Relaxed structures from a DFT study of RhCl(PF3)2 adsorbed on Rh(111) precovered with 5.1 C2H5 per nm²

They can include metastable forms and reference structures, such as a clean host or a free molecule. Learned potentials proposed many of the starting structures, and made any amorphous part.

A slab (C16ClF6H40P2Rh101), relaxed in rev-vdW-DF2 with the first 50 atoms held:
166
Lattice="13.4753 0 0 -6.7377 11.67 0 0 0 30" pbc="T T F"
Rh 0 1.556 6
Rh 2.695 1.556 6
Rh 5.39 1.556 6
Rh 8.085 1.556 6
Rh 10.78 1.556 6
Rh -1.347 3.89 6
Rh 1.348 3.89 6
Rh 4.043 3.89 6
Rh 6.738 3.89 6
Rh 9.433 3.89 6
Rh -2.695 6.224 6
Rh 0 6.224 6
Rh 2.695 6.224 6
Rh 5.39 6.224 6
Rh 8.085 6.224 6
Rh -4.043 8.558 6
Rh -1.347 8.558 6
Rh 1.348 8.558 6
Rh 4.043 8.558 6
Rh 6.738 8.558 6
Rh -5.39 10.892 6
Rh -2.695 10.892 6
Rh 0 10.892 6
Rh 2.695 10.892 6
Rh 5.39 10.892 6
Rh 1.348 0.778 8.2
Rh 4.043 0.778 8.2
Rh 6.738 0.778 8.2
Rh 9.433 0.778 8.2
Rh 12.128 0.778 8.2
Rh 0 3.112 8.2
Rh 2.695 3.112 8.2
Rh 5.39 3.112 8.2
Rh 8.085 3.112 8.2
Rh 10.78 3.112 8.2
Rh -1.347 5.446 8.2
Rh 1.348 5.446 8.2
Rh 4.043 5.446 8.2
Rh 6.738 5.446 8.2
Rh 9.433 5.446 8.2
Rh -2.695 7.78 8.2
Rh 0 7.78 8.2
Rh 2.695 7.78 8.2
Rh 5.39 7.78 8.2
Rh 8.085 7.78 8.2
Rh -4.043 10.114 8.2
Rh -1.347 10.114 8.2
Rh 1.348 10.114 8.2
Rh 4.043 10.114 8.2
Rh 6.738 10.114 8.2
Rh -0.002 0.008 10.349
Rh 1.352 2.345 10.35
Rh -5.387 9.331 10.338
Rh 8.075 0.002 10.375
Rh 10.766 0.003 10.358
Rh 4.046 2.342 10.368
Rh 6.742 2.324 10.364
Rh 9.422 2.341 10.363
Rh -1.353 2.356 10.364
Rh -2.693 4.68 10.395
Rh -0.002 4.678 10.371
Rh 2.699 4.675 10.389
Rh 5.381 4.659 10.364
Rh 8.081 4.675 10.37
Rh -1.348 7.014 10.369
Rh 1.35 7.002 10.384
Rh 4.03 6.993 10.352
Rh 6.739 6.986 10.37
Rh 9.425 6.995 10.367
Rh -2.689 9.337 10.384
Rh -0.004 9.323 10.385
Rh 2.682 9.333 10.363
Rh 5.375 9.328 10.373
Rh -4.029 11.666 10.368
Rh -1.346 11.654 10.398
Rh 5.378 1.549 12.509
Rh -0.002 1.558 12.51
Rh 2.676 1.555 12.506
Rh 10.788 1.564 12.51
Rh 1.346 3.908 12.516
Rh 6.725 3.884 12.507
Rh 9.431 3.885 12.511
Rh 0.028 6.222 12.528
Rh 5.399 6.202 12.501
Rh -4.1 8.582 12.489
Rh 4.059 8.568 12.541
Rh 6.733 8.564 12.517
Rh -5.425 10.892 12.502
Rh 2.736 10.93 12.526
Rh 5.402 10.903 12.518
Rh 8.079 1.576 12.647
Rh -2.686 6.203 12.552
Rh 1.332 8.612 12.609
Rh -0.044 10.869 12.56
Rh -1.324 3.874 12.681
Rh 4.037 3.857 12.695
Rh 8.065 6.222 12.68
Rh 2.717 6.269 12.662
Rh -1.407 8.502 12.661
Rh -2.743 10.907 12.7
H -2.796 6.649 14.348
C 3.623 6.985 14.43
C -2.158 7.615 14.447
H 3.939 8.088 14.428
C 1.05 9.723 14.404
H 0.2 10.495 14.432
H 4.592 6.45 14.582
H 2.84 11.065 14.598
C 7.835 1.829 14.71
C 3.653 3.467 14.731
C -3.276 11.122 14.729
H 2.706 0.259 14.79
H 3.403 2.392 14.815
H 7.012 2.555 14.808
C -1.31 3.716 14.772
C 7.912 6.112 14.77
H -2.921 8.325 14.812
H 2.721 4.024 14.904
H 11.632 2.78 14.986
H 7.171 5.316 14.959
H 0.594 8.893 14.961
H -3.8 10.191 15.004
H 7.461 0.861 15.074
H 9.385 3.293 15.14
H -1.939 4.556 15.112
H 8.889 5.741 15.124
H 6.596 7.848 15.067
H 0.636 2.828 15.176
H 0.632 4.613 15.201
H -0.323 6.683 15.213
C 2.231 10.307 15.164
H 5.177 0.639 15.383
H 9.89 1.608 15.418
H 8.308 8.169 15.411
C 9.04 2.305 15.491
C 0.043 3.717 15.452
C 7.523 7.4 15.473
H 2.933 9.532 15.496
C -1.175 7.285 15.567
H 1.825 7.359 15.618
H 5.573 3.169 15.734
H 5.062 4.867 15.676
C 2.768 6.803 15.682
H -1.422 10.57 15.741
C -2.127 11.412 15.679
C 4.7 3.833 15.769
H 2.522 5.745 15.845
H -0.786 8.202 16.035
H 1.889 10.861 16.059
H -1.679 6.712 16.367
H 7.325 7.209 16.547
H 8.79 2.41 16.565
H -0.075 3.701 16.554
H 3.319 7.158 16.572
H -2.518 11.59 16.7
H 4.263 3.737 16.782
F -4.62 9.785 17.699
Cl 5.188 9.191 18.07
F -3.897 7.62 18.383
P -4.807 8.798 18.911
Rh 6.706 8.406 19.544
F -3.758 9.442 19.895
F 8.402 6.179 21.193
P 7.436 7.423 21.298
F 6.328 6.78 22.222
F 8.235 8.204 22.41
